Relaxed point defects in Nb6Mo5Pt (Immm)

Each is one defect in a periodic cell, named by the atoms that it adds and removes. Nearby atoms may have rearranged, and its site needn't be the most stable one. Unless it was free, the lattice is the bulk crystal's, which may come from another functional.

One interstitial O atom (Mo25Nb30OPt5), relaxed in r2SCAN with the lattice free:
61
Lattice="-6.83 3.2129 6.8226 -6.8974 3.2119 -6.8895 4.58 -12.8407 0.0215" pbc="T T T"
Mo -7.158 -0.006 -4.899
Mo -2.303 -6.417 -4.627
Nb -4.605 -4.775 -4.561
Mo -6.879 3.206 -4.582
Nb -4.577 -8.035 -4.533
Nb -4.6 -1.628 -4.549
Nb -4.594 1.628 -4.538
O -5.777 -0.001 -3.481
Nb -6.877 -4.823 -2.352
Nb -6.882 -1.568 -2.364
Mo -9.174 0.004 -2.35
Nb -6.873 1.574 -2.359
Nb -2.301 -8.015 -2.321
Mo -4.591 -6.415 -2.315
Mo -0.019 -6.433 -2.296
Nb -2.318 -4.85 -2.346
Mo -4.598 -3.2 -2.269
Nb -2.268 -1.594 -2.319
Mo -9.165 3.213 -2.265
Mo 0.002 -9.637 -2.218
Mo -4.36 0.007 -2.081
Nb -0.025 -4.885 -0.057
Pt -2.348 -3.222 -0.061
Pt -11.454 3.208 -0.057
Pt 2.304 -9.617 0.026
Nb -4.585 -7.983 -0.009
Nb -0.008 -7.978 0.003
Mo -6.858 -6.42 -0.026
Mo -2.307 -6.438 -0.024
Mo 2.287 -6.417 0.014
Nb -4.6 -4.877 -0.034
Nb -9.135 -4.85 -0.019
Pt -6.863 -3.188 -0.05
Nb -4.573 -1.562 0.015
Nb -9.146 -1.543 -0.045
Nb -0.009 -1.537 -0.037
Mo -6.862 0.01 -0.025
Mo -2.239 0.019 0.044
Nb -9.157 1.556 -0.041
Nb -4.558 1.579 0.037
Pt -6.878 3.192 -0.045
Mo 0.018 -9.617 2.246
Mo -4.589 -3.214 2.215
Mo -9.154 0.004 2.24
Mo -9.133 3.211 2.215
Nb -2.271 -8.007 2.308
Mo -4.578 -6.427 2.275
Mo -0.005 -6.412 2.279
Nb -2.335 -4.863 2.282
Nb -6.851 -4.845 2.291
Nb -6.864 -1.58 2.288
Nb -2.317 -1.566 2.298
Mo -4.571 0.011 2.288
Nb -6.851 1.584 2.289
Nb -4.497 -8.026 4.546
Nb -4.56 -4.789 4.526
Nb -4.56 -1.631 4.516
Nb -4.549 1.633 4.515
Mo -2.243 -9.618 4.553
Mo -2.256 -6.411 4.615
Mo -6.852 -0.001 4.564
